Relaxed structures from a DFT study of these cases:
- tetrakis(ethylmethylamido)hafnium adsorbed on a full inhibitor layer of acetic acid (bound by AcOH + OH* → C2H3O2* + H2O; 6.7 per nm²) on amorphous HfO2 with 6.7 OH per nm²
- the reaction [C2H3O2]* + Hf(NEtMe)4 → NEtMe* + [C2H3O2]Hf(NEtMe)3* (Hf(NEtMe)4 = tetrakis(ethylmethylamido)hafnium) at a full inhibitor layer of acetic acid (bound by AcOH + OH* → C2H3O2* + H2O; 6.7 per nm²) on amorphous HfO2 with 6.7 OH per nm²
- tetrakis(ethylmethylamido)hafnium adsorbed on a full inhibitor layer of acetic acid (bound by AcOH + OH* → C2H3O2* + H2O; 6.7 per nm²), less one molecule per cell, on amorphous HfO2 with 6.7 OH per nm²
- the reaction Hf(NEtMe)4 → HfC12H32N4(H)* (in which the surface's O-H bond parts, with what it took from the surface in brackets; Hf(NEtMe)4 = tetrakis(ethylmethylamido)hafnium) at a full inhibitor layer of acetic acid (bound by AcOH + OH* → C2H3O2* + H2O; 6.7 per nm²), less one molecule per cell, on amorphous HfO2 with 6.7 OH per nm²
- the reaction O-H* + Hf(NEtMe)4 → O-Hf(NEtMe)3* + HNEtMe (Hf(NEtMe)4 = tetrakis(ethylmethylamido)hafnium) at a full inhibitor layer of acetic acid (bound by AcOH + OH* → C2H3O2* + H2O; 6.7 per nm²), less one molecule per cell, on amorphous HfO2 with 6.7 OH per nm²
- the reaction [C2H3O2]* + Hf(NEtMe)4 → NEtMe* + [C2H3O2]Hf(NEtMe)3* (Hf(NEtMe)4 = tetrakis(ethylmethylamido)hafnium) at a full inhibitor layer of acetic acid (bound by AcOH + OH* → C2H3O2* + H2O; 6.7 per nm²), less one molecule per cell, on amorphous HfO2 with 6.7 OH per nm²

They can include metastable forms and reference structures, such as a clean host or a free molecule. Learned potentials proposed many of the starting structures, and made any amorphous part.

A slab (C14H28Hf28O70), relaxed in r2SCAN+rVV10 with the first 49 atoms held:
140
Lattice="11.0452 0 0 -0.3012 10.8186 0 0 0 30" pbc="T T F"
H 3.936 6.808 6
O 4.147 7.473 6.655
H 0.503 1.544 7.021
H 2.618 3.776 7.005
O 1.034 0.885 7.479
O 1.971 3.436 7.627
H 6.892 8.544 7.691
O 1.544 9.102 7.87
O 9.528 8.735 8.066
Hf 3.057 7.979 8.209
H 4.377 10.627 8.22
O 2.018 6.307 8.3
O 4.565 9.685 8.312
O 6.901 8.257 8.61
Hf -0.088 9.996 8.559
O 10.165 4.413 8.75
Hf 2.333 1.742 8.914
O 4.261 1.958 8.916
Hf 1.026 4.792 8.981
H 6.879 6.044 8.958
O 9.872 0.572 9.287
O 6.962 5.309 9.578
O 7.571 2.533 9.751
Hf 8.725 8.243 9.782
O 1.72 0.124 9.932
Hf 5.617 9.168 10.042
O 1.548 3.061 10.13
Hf 8.717 4.309 10.109
O 3.958 7.954 10.117
Hf 5.618 2.347 10.356
O 9.403 6.454 10.389
O 10.53 9.066 10.431
O 5.564 0.263 10.567
Hf 8.797 1.012 10.78
O 7.66 9.826 10.836
O 0.983 5.385 10.872
O 5.046 4.194 10.951
O 6.887 7.56 10.973
O 9.74 2.813 11.216
Hf 6.206 5.764 11.69
O 1.466 8.172 11.661
Hf 0.733 10.249 11.7
Hf -0.152 6.857 11.828
Hf 0.517 3.438 11.92
O 7.726 4.499 11.956
O 4.279 2.079 12.061
O 6.846 1.814 12.203
Hf 3.387 7.977 12.179
O 5.192 9.052 12.168
O 9.972 0.175 12.23
O 0.996 1.479 12.312
O 4.177 6.106 12.332
O 10.287 5.018 12.565
O 2.807 10.147 12.563
Hf 5.211 0.305 12.675
Hf 3.992 4.009 12.661
O 9.41 8.099 12.794
Hf 7.411 8.697 12.77
O 2.112 3.823 13.23
O 6.767 6.852 13.461
O 6.694 10.455 13.53
Hf 7.403 3.092 13.657
O 5.629 4.155 13.704
O 0.414 9.897 13.701
O 0.451 6.802 13.909
Hf 10.777 1.062 13.952
O 8.816 1.722 14.199
O -0.064 3.114 14.218
O 2.994 8.049 14.248
O 4.337 0.324 14.547
Hf 10.187 5.082 14.537
Hf 2.225 10.051 14.648
O 8.229 4.637 14.812
Hf 10.131 8.63 14.884
O 7.947 8.774 14.876
O 1.624 1.207 15.02
H 5.756 4.85 14.98
O 6.454 1.813 15.097
Hf 7.951 0.161 15.227
Hf 1.802 3.308 15.244
O 3.112 5.142 15.243
O 9.645 10.585 15.331
Hf 7.414 6.693 15.393
Hf 1.808 6.811 15.432
O 9.43 6.757 15.36
O 0.696 4.986 15.811
O 1.006 8.678 15.79
O 5.893 5.299 15.903
O 3.825 2.899 16.147
O 5.747 8.03 16.135
Hf 4.926 1.231 16.254
O 5.949 10.22 16.478
O 3.072 10.39 16.693
Hf 4.218 4.795 16.904
C 5.752 8.995 16.903
O 8.265 1.231 17.108
O 9.621 8.613 17.153
O 1.198 2.796 17.298
O 3.346 6.759 17.319
O 7.935 7.151 17.42
C 7.546 2.058 17.728
O 1.205 6.898 17.71
C 2.947 0.119 17.796
H 0.877 0.33 17.779
O 6.276 1.999 17.758
C 8.916 7.855 17.854
H 7.765 4.124 18.147
H 1.081 9.517 18.12
O 2.578 4.261 18.242
C 2.352 6.911 18.165
O 3.7 0.976 18.301
H 9.283 3.179 18.271
C 1.645 3.403 18.303
C 1.316 10.559 18.333
C 5.58 8.85 18.378
C 8.213 3.179 18.464
O 5.266 4.869 18.627
H 5.513 7.809 18.679
H 4.702 9.414 18.699
H 6.436 9.323 18.865
C 9.222 7.726 19.319
H 10.009 6.973 19.411
H 1.245 10.805 19.39
H 8.022 3.084 19.535
H 0.246 2.401 19.585
C 2.653 7.158 19.601
C 1.067 3.11 19.653
H 2.762 8.237 19.741
H 9.617 8.663 19.709
C 5.517 4.947 19.914
H 3.59 6.694 19.902
H 8.347 7.393 19.875
H 5.511 2.795 20.057
H 0.725 4.041 20.108
H 1.821 6.824 20.218
H 1.857 2.705 20.288
O 5.88 5.973 20.458
C 5.266 3.664 20.665
H 4.193 3.614 20.874
H 5.8 3.665 21.612

A slab (C26H60Hf29N4O70), relaxed in r2SCAN+rVV10 with the first 49 atoms held:
189
Lattice="11.0452 0 0 -0.3012 10.8186 0 0 0 35" pbc="T T F"
H 3.936 6.808 6
O 4.147 7.473 6.655
H 0.503 1.544 7.021
H 2.618 3.776 7.005
O 1.034 0.885 7.479
O 1.971 3.436 7.627
H 6.892 8.544 7.691
O 1.544 9.102 7.869
O 9.528 8.735 8.066
Hf 3.057 7.979 8.209
H 4.377 10.627 8.22
O 2.018 6.307 8.3
O 4.565 9.685 8.311
O 6.901 8.257 8.61
Hf -0.088 9.996 8.559
O 10.165 4.413 8.75
Hf 2.333 1.742 8.914
O 4.261 1.958 8.916
Hf 1.026 4.792 8.981
H 6.879 6.044 8.958
O 9.872 0.572 9.287
O 6.962 5.309 9.578
O 7.571 2.533 9.751
Hf 8.725 8.243 9.782
O 1.72 0.124 9.932
Hf 5.617 9.168 10.042
O 1.548 3.061 10.13
Hf 8.717 4.309 10.109
O 3.958 7.954 10.117
Hf 5.618 2.347 10.356
O 9.403 6.454 10.389
O 10.53 9.066 10.431
O 5.564 0.263 10.567
Hf 8.797 1.012 10.78
O 7.66 9.826 10.836
O 0.983 5.385 10.872
O 5.046 4.194 10.951
O 6.887 7.56 10.973
O 9.74 2.813 11.216
Hf 6.206 5.764 11.69
O 1.466 8.172 11.661
Hf 0.733 10.249 11.7
Hf -0.152 6.857 11.828
Hf 0.517 3.438 11.92
O 7.726 4.499 11.956
O 4.279 2.079 12.061
O 6.846 1.814 12.203
Hf 3.387 7.977 12.179
O 5.192 9.052 12.168
O 9.974 0.166 12.223
O 0.994 1.479 12.3
O 4.172 6.108 12.33
O 10.281 5.016 12.557
O 2.82 10.17 12.615
Hf 3.989 4.014 12.653
Hf 7.411 8.693 12.741
Hf 5.187 0.319 12.763
O 9.414 8.094 12.781
O 2.114 3.828 13.234
O 6.772 6.842 13.435
O 6.721 10.441 13.487
Hf 7.378 3.092 13.63
O 5.611 4.166 13.711
O 0.414 9.892 13.7
Hf 10.764 1.063 13.931
O 0.414 6.811 13.904
O 8.814 1.744 14.188
O -0.066 3.11 14.202
O 2.977 8.018 14.246
Hf 10.166 5.076 14.523
O 4.344 0.196 14.729
Hf 2.214 10.07 14.709
O 8.195 4.653 14.787
Hf 10.123 8.614 14.848
O 7.965 8.765 14.838
O 6.374 1.703 14.897
O 1.607 1.208 14.991
H 5.691 4.92 14.993
Hf 7.942 0.156 15.181
Hf 1.813 3.283 15.238
O 3.135 5.074 15.293
O 9.641 10.586 15.319
Hf 7.393 6.704 15.353
O 9.423 6.746 15.387
Hf 1.801 6.79 15.407
O 0.701 4.957 15.76
O 1.015 8.666 15.797
O 5.813 5.403 15.893
O 5.698 8.04 15.917
O 3.813 2.831 16.309
Hf 5.094 1.277 16.402
O 6.029 10.17 16.468
C 5.641 8.951 16.751
O 8.047 1.447 16.947
H 0.537 0.344 17.022
Hf 4.218 4.752 16.956
O 2.792 10.616 16.967
O 6.457 2.99 17.092
H 9.639 3.429 17.06
O 9.548 8.634 17.111
C 7.663 2.644 17.172
O 1.136 2.825 17.276
O 3.046 6.669 17.333
H 8.371 4.652 17.444
O 7.854 7.193 17.434
C 8.707 3.63 17.59
O 0.886 6.807 17.61
C 8.852 7.894 17.832
H 0.235 9.637 17.87
C 0.586 10.672 17.924
C 2.063 10.649 18.005
C 2.002 6.789 18.134
C 5.164 8.686 18.131
H 4.648 7.74 18.172
C 1.459 3.539 18.26
O 2.508 4.248 18.302
N 5.417 1.037 18.531
H 4.556 9.513 18.492
H 8.912 3.484 18.651
O 5.159 5.222 18.706
H 6.793 10.634 18.684
H 0.461 0.32 18.812
H 6.045 8.616 18.772
H 3.703 2.197 18.909
O 2.588 10.623 19.174
C 6.459 0.418 19.332
C 4.673 1.938 19.344
H -0.067 4.5 19.318
C 9.194 7.802 19.296
H 10.903 2.736 19.433
C 0.531 3.591 19.436
H 7.745 5.465 19.459
H 9.583 6.8 19.492
H 8.022 1.939 19.556
H 5.175 2.891 19.577
C 2.181 6.99 19.593
H 9.965 8.525 19.553
C 5.681 5.654 19.823
H 2.018 8.057 19.782
H 3.172 6.704 19.941
H 8.305 7.938 19.916
H 7.005 3.98 20.029
H 1.397 6.453 20.127
H 5.684 10.546 20.057
C 7.374 1.316 20.169
C 7.019 5.06 20.163
H 4.5 1.508 20.368
H 1.077 3.658 20.373
O 5.151 6.481 20.549
H 3.344 3.546 20.71
H 8.016 0.678 20.783
H 6.818 1.959 20.854
H 3.877 8.717 20.854
H 9.808 10.237 20.875
H 10.908 0.982 21.08
Hf 2.703 0.313 21.183
H 7.306 5.32 21.18
C 10.473 10.812 21.533
H 5.366 8.938 21.732
N 0.709 10.155 21.723
C 3.115 3.438 21.772
C 4.277 8.952 21.844
N 2.448 2.158 22.025
H 2.418 4.258 22.008
H 10.809 8.304 21.997
H 1.506 8.291 22.218
H 5.141 2.891 22.291
N 3.772 10.228 22.322
H 4.805 4.628 22.41
C 0.604 8.879 22.416
H 10.241 0.158 22.48
H 4 8.124 22.511
C 4.393 3.632 22.583
H 6.301 0.914 22.958
H 0.784 2.957 23.074
C 1.615 2.249 23.221
H 6.373 10.058 23.379
H 1.189 1.279 23.48
C 4.278 10.606 23.632
C 6.071 0.106 23.655
H 4.21 3.518 23.653
C 0.432 9.017 23.926
H 4.021 0.664 23.974
H 2.188 2.597 24.09
H 10.588 9.596 24.18
H 4.072 9.794 24.346
H 0.335 8.036 24.395
H 1.302 9.519 24.355
H 6.375 0.418 24.656

A slab (C26H60Hf29N4O70), relaxed in r2SCAN+rVV10 with the first 49 atoms held:
189
Lattice="11.0452 0 0 -0.3012 10.8186 0 0 0 35" pbc="T T F"
H 3.936 6.808 6
O 4.147 7.473 6.655
H 0.503 1.544 7.021
H 2.618 3.776 7.005
O 1.034 0.885 7.479
O 1.971 3.436 7.627
H 6.892 8.544 7.691
O 1.544 9.102 7.869
O 9.528 8.735 8.066
Hf 3.057 7.979 8.209
H 4.377 10.627 8.22
O 2.018 6.307 8.3
O 4.565 9.685 8.311
O 6.901 8.257 8.61
Hf -0.088 9.996 8.559
O 10.165 4.413 8.75
Hf 2.333 1.742 8.914
O 4.261 1.958 8.916
Hf 1.026 4.792 8.981
H 6.879 6.044 8.958
O 9.872 0.572 9.287
O 6.962 5.309 9.578
O 7.571 2.533 9.751
Hf 8.725 8.243 9.782
O 1.72 0.124 9.932
Hf 5.617 9.168 10.042
O 1.548 3.061 10.13
Hf 8.717 4.309 10.109
O 3.958 7.954 10.117
Hf 5.618 2.347 10.356
O 9.403 6.454 10.389
O 10.53 9.066 10.431
O 5.564 0.263 10.567
Hf 8.797 1.012 10.78
O 7.66 9.826 10.836
O 0.983 5.385 10.872
O 5.046 4.194 10.951
O 6.887 7.56 10.973
O 9.74 2.813 11.216
Hf 6.206 5.764 11.69
O 1.466 8.172 11.661
Hf 0.733 10.249 11.7
Hf -0.152 6.857 11.828
Hf 0.517 3.438 11.92
O 7.726 4.499 11.956
O 4.279 2.079 12.061
O 6.846 1.814 12.203
Hf 3.387 7.977 12.179
O 5.192 9.052 12.168
O 9.978 0.166 12.224
O 0.998 1.479 12.307
O 4.173 6.108 12.331
O 10.272 5.012 12.55
O 2.823 10.163 12.612
Hf 3.989 4.017 12.661
Hf 7.405 8.698 12.743
Hf 5.178 0.315 12.752
O 9.413 8.094 12.777
O 2.11 3.825 13.23
O 6.77 6.845 13.433
O 6.709 10.444 13.497
Hf 7.393 3.1 13.619
O 5.625 4.178 13.704
O 0.413 9.891 13.696
Hf 10.779 1.065 13.94
O 0.44 6.787 13.891
O 8.826 1.748 14.168
O -0.062 3.115 14.208
O 2.973 8.023 14.252
Hf 10.179 5.079 14.519
O 4.319 0.178 14.737
Hf 2.198 10.028 14.719
O 8.209 4.65 14.806
Hf 10.117 8.618 14.827
O 7.962 8.77 14.834
O 6.388 1.72 14.886
O 1.612 1.194 15.012
H 5.717 4.931 14.965
Hf 7.952 0.184 15.176
Hf 1.808 3.292 15.242
O 3.137 5.065 15.275
Hf 7.41 6.705 15.346
O 9.642 10.589 15.324
Hf 1.813 6.78 15.428
O 9.431 6.753 15.368
O 0.696 4.99 15.782
O 0.951 8.627 15.777
O 5.84 5.404 15.878
O 5.727 8.11 15.936
O 3.771 2.806 16.192
Hf 5.047 1.276 16.333
O 6.076 10.236 16.509
C 5.768 8.992 16.795
O 8.116 1.529 16.936
Hf 4.27 4.686 16.916
O 2.718 10.209 16.988
H 0.671 0.483 17.105
O 6.378 2.906 17.128
O 9.528 8.602 17.136
C 7.613 2.655 17.243
O 1.003 2.83 17.242
H 9.477 3.687 17.306
O 3.326 6.683 17.289
O 7.87 7.12 17.429
O 1.189 6.887 17.67
C 8.52 3.691 17.829
H 8.057 4.677 17.813
C 8.889 7.788 17.828
H -0.071 9.802 17.917
C 1.975 10.209 18.001
C 0.574 10.686 17.974
O 2.468 4.269 18.077
C 2.333 6.803 18.137
C 1.41 3.583 18.163
C 5.486 8.709 18.225
H 5.301 7.649 18.363
N 4.951 1.071 18.458
H 4.628 9.316 18.523
H 2.926 1.614 18.597
H 6.918 0.481 18.79
O 5.103 5 18.775
H 6.338 9.038 18.822
H 0.649 0.42 18.892
H 8.724 3.407 18.866
O 2.404 9.759 19.14
C 3.852 1.644 19.177
H 0.026 4.643 19.319
C 9.308 7.583 19.258
C 6.059 0.835 19.364
C 0.609 3.721 19.416
H 10.334 7.916 19.398
H 4 2.682 19.508
H -0.071 2.882 19.539
H 9.207 6.534 19.536
H 6.672 2.907 19.633
C 2.584 6.819 19.595
H 3.482 7.39 19.82
H 2.768 5.798 19.933
H 8.645 8.158 19.911
H 6.682 6.642 20.003
H 5.788 0.023 20.064
H 3.67 1.089 20.126
C 5.234 5.064 20.073
H 1.72 7.234 20.107
C 6.492 2.019 20.236
H 7.356 5.047 20.242
H 1.271 3.83 20.274
C 6.526 5.698 20.526
H 4.929 8.433 20.709
H 7.409 1.767 20.778
O 4.404 4.648 20.869
H 5.731 2.283 20.973
Hf 2.237 10.053 21.187
H 10.736 0.72 21.285
H 10.243 9.446 21.413
H 6.529 5.841 21.605
H 2.497 2.918 21.731
C 5.071 8.793 21.727
H 6.049 9.294 21.748
H 0.12 2.348 21.79
N 1.707 0.963 21.855
H 10.165 7.767 21.931
C 0.298 1.286 21.996
N 1.046 8.62 22
C 10.649 8.733 22.132
N 3.989 9.67 22.115
H 3.624 1.698 22.244
H 1.07 6.543 22.298
C 2.584 2.021 22.36
H 5.126 7.915 22.389
H 2.628 7.336 22.457
C 1.566 7.446 22.694
H 10.955 1.078 23.002
H 5.531 1.1 23.141
H 10.337 9.06 23.133
C 4.085 10.108 23.503
H 6.212 10.541 23.644
C 5.556 0.225 23.794
C 2.344 2.412 23.814
H 3.147 10.609 23.776
H 1.353 2.848 23.953
H 3.08 3.158 24.119
C 1.39 7.486 24.209
H 4.157 9.224 24.157
H 2.426 1.551 24.483
H 0.337 7.487 24.495
H 1.857 8.381 24.625
H 1.856 6.609 24.665
H 5.519 0.567 24.83

A slab (C14H28Hf28O70), relaxed in r2SCAN+rVV10 with the first 49 atoms held:
140
Lattice="11.0452 0 0 -0.3012 10.8186 0 0 0 30" pbc="T T F"
H 3.936 6.808 6
O 4.147 7.473 6.655
H 0.503 1.544 7.021
H 2.618 3.776 7.005
O 1.034 0.885 7.479
O 1.971 3.436 7.627
H 6.892 8.544 7.691
O 1.544 9.102 7.87
O 9.528 8.735 8.066
Hf 3.057 7.979 8.209
H 4.377 10.627 8.22
O 2.018 6.307 8.3
O 4.565 9.685 8.312
O 6.901 8.257 8.61
Hf -0.088 9.996 8.559
O 10.165 4.413 8.75
Hf 2.333 1.742 8.914
O 4.261 1.958 8.916
Hf 1.026 4.792 8.981
H 6.879 6.044 8.958
O 9.872 0.572 9.287
O 6.962 5.309 9.578
O 7.571 2.533 9.751
Hf 8.725 8.243 9.782
O 1.72 0.124 9.932
Hf 5.617 9.168 10.042
O 1.548 3.061 10.13
Hf 8.717 4.309 10.109
O 3.958 7.954 10.117
Hf 5.618 2.347 10.356
O 9.403 6.454 10.389
O 10.53 9.066 10.431
O 5.564 0.263 10.567
Hf 8.797 1.012 10.78
O 7.66 9.826 10.836
O 0.983 5.385 10.872
O 5.046 4.194 10.951
O 6.887 7.56 10.973
O 9.74 2.813 11.216
Hf 6.206 5.764 11.69
O 1.466 8.172 11.661
Hf 0.733 10.249 11.7
Hf -0.152 6.857 11.828
Hf 0.517 3.438 11.92
O 7.726 4.499 11.956
O 4.279 2.079 12.061
O 6.846 1.814 12.203
Hf 3.387 7.977 12.179
O 5.192 9.052 12.168
O 9.969 0.177 12.231
O 0.994 1.479 12.309
O 4.178 6.107 12.331
O 10.286 5.019 12.564
O 2.805 10.147 12.559
Hf 5.212 0.306 12.673
Hf 3.993 4.009 12.666
O 9.409 8.098 12.795
Hf 7.409 8.696 12.77
O 2.113 3.823 13.236
O 6.769 6.849 13.466
O 6.695 10.454 13.528
Hf 7.399 3.093 13.658
O 5.629 4.158 13.711
O 0.411 9.897 13.697
O 0.446 6.803 13.911
Hf 10.778 1.064 13.95
O 8.816 1.725 14.202
O -0.066 3.115 14.214
O 2.994 8.049 14.247
O 4.338 0.318 14.542
Hf 10.185 5.081 14.536
Hf 2.222 10.05 14.643
O 8.225 4.639 14.814
Hf 10.132 8.629 14.876
O 7.945 8.77 14.877
O 1.629 1.205 15.009
H 5.759 4.851 15.009
O 6.453 1.81 15.089
Hf 7.951 0.164 15.223
O 3.119 5.159 15.247
Hf 1.801 3.309 15.253
O 9.643 10.584 15.326
Hf 7.415 6.694 15.397
Hf 1.806 6.811 15.431
O 9.428 6.756 15.371
O 0.694 4.983 15.807
O 1.002 8.682 15.781
O 5.896 5.296 15.93
O 3.823 2.899 16.125
O 5.736 8.026 16.123
Hf 4.916 1.231 16.245
O 5.942 10.218 16.476
O 3.071 10.376 16.683
Hf 4.206 4.786 16.916
C 5.726 8.996 16.885
O 8.242 1.207 17.116
O 9.633 8.619 17.142
O 1.129 2.726 17.283
O 3.321 6.746 17.358
O 7.936 7.175 17.448
O 6.261 2.024 17.737
C 7.531 2.048 17.73
O 1.168 6.899 17.681
C 2.958 0.11 17.787
H 0.882 0.268 17.815
C 8.94 7.865 17.853
O 2.5 4.259 18.092
H 9.264 3.196 18.222
C 1.598 3.38 18.248
C 2.299 6.878 18.175
H 1.144 9.476 18.173
O 3.707 0.984 18.267
H 7.697 4.074 18.347
C 5.514 8.844 18.357
C 1.35 10.529 18.361
C 8.216 3.128 18.508
H 5.389 7.798 18.616
O 5.209 4.917 18.697
H 4.654 9.437 18.671
H 6.383 9.269 18.866
C 9.264 7.761 19.319
H 1.302 10.793 19.416
H 10.225 8.222 19.527
H 8.145 2.888 19.573
C 1.094 3.163 19.636
H 9.268 6.713 19.62
C 2.54 6.998 19.637
H 0.438 2.298 19.688
H 3.377 7.665 19.84
H 0.54 4.056 19.938
H 8.486 8.262 19.902
C 5.168 4.862 20.012
H 2.812 6.008 20.017
H 1.64 7.346 20.139
H 6.595 6.463 20.172
H 1.948 3.07 20.308
O 4.277 4.325 20.643
H 7.212 4.885 20.609
C 6.339 5.536 20.685
H 6.124 5.713 21.736
